Relaxed crystal structures

Zn3Mo2O9 (Cmcm), no spin, relaxed in r2SCAN:
{"group": "Cmcm", "cell": {"a": 15.036, "b": 7.785, "c": 7.105}, "sites": [["Zn", "4a", 0, 0, 0], ["Zn", "8g", 0.11, 0.2345, 0.25], ["Mo", "8g", 0.1453, 0.6961, 0.25], ["O", "4c", 0, 0.1002, 0.25], ["O", "8g", 0.1054, 0.4842, 0.25], ["O", "8g", 0.238, 0.1912, 0.25], ["O", "16h", 0.1048, 0.1938, 0.5485]]}
